Relaxed point defects in Ni7PdSi8 (P-1)

Each is one defect in a periodic cell, named by the atoms that it adds and removes. Nearby atoms may have rearranged, and its site needn't be the most stable one. Unless it was free, the lattice is the bulk crystal's, which may come from another functional.

One interstitial Cl atom (ClNi28Pd4Si32), relaxed in r2SCAN with the lattice free:
65
Lattice="-4.1792 3.894 6.8469 8.3718 -7.7657 -0.0306 2.8583 11.5461 6.8499" pbc="T T T"
Si 4.411 -2.935 0.863
Si 0.232 0.977 0.958
Si 7.074 -4.356 2.608
Ni 5.115 -1.24 2.575
Si 2.901 -0.405 2.554
Ni 0.955 2.624 2.552
Ni 6.78 -2.603 4.072
Si 0.715 4.219 4.127
Si 4.456 -2.898 4.16
Ni 1.354 -1.233 4.199
Ni 9.018 -1.215 4.236
Si 4.815 0.383 4.225
Si 0.385 0.998 4.219
Ni 2.62 1.194 4.241
Si 3.801 4.773 4.228
Si 7.984 0.96 4.263
Ni 4.838 2.656 4.265
Si 2.774 -0.443 5.902
Ni 6.358 1.166 5.932
Si 3.253 2.855 5.934
Si 2.128 7.249 5.925
Pd 5.148 -1.301 5.965
Si 7.486 -0.883 5.967
Ni 8.543 2.605 5.951
Cl -2.072 2.657 6.025
Ni 0.979 2.671 5.96
Si 6.354 3.444 5.965
Si -0.69 4.354 5.981
Ni 2.179 4.971 5.97
Pd 4.449 6.416 5.987
Pd 1.897 8.918 7.642
Si 4.931 0.381 7.712
Pd 2.578 1.182 7.697
Ni 4.851 2.673 7.667
Si 8.345 4.146 7.7
Si 3.784 4.774 7.72
Ni 6.1 4.975 7.697
Ni 8.372 6.405 7.726
Ni 0.651 6.543 7.717
Si -0.478 8.74 7.697
Si 0.737 4.228 7.824
Si 4.244 8.045 7.818
Ni -1.594 5.18 7.853
Ni 4.019 10.423 8.013
Si 6.651 6.646 9.287
Si 3.258 2.911 9.403
Si 6.37 3.423 9.392
Ni 2.208 5.008 9.43
Ni 4.425 6.403 9.419
Si -0.929 6.74 9.423
Si 2.215 7.268 9.431
Ni 5.709 8.843 9.396
Ni -1.976 8.903 9.412
Ni 0.215 10.314 9.402
Ni 1.498 12.71 9.489
Si 2.461 10.587 9.553
Ni 8.152 6.49 10.873
Si -0.084 11.919 11.011
Ni 6.078 5.011 11.112
Si 4.156 8.039 11.073
Ni 1.921 8.866 11.085
Si 6.583 6.727 12.703
Ni 1.807 12.338 12.741
Ni 5.692 8.823 12.809
Si 2.738 10.336 12.804
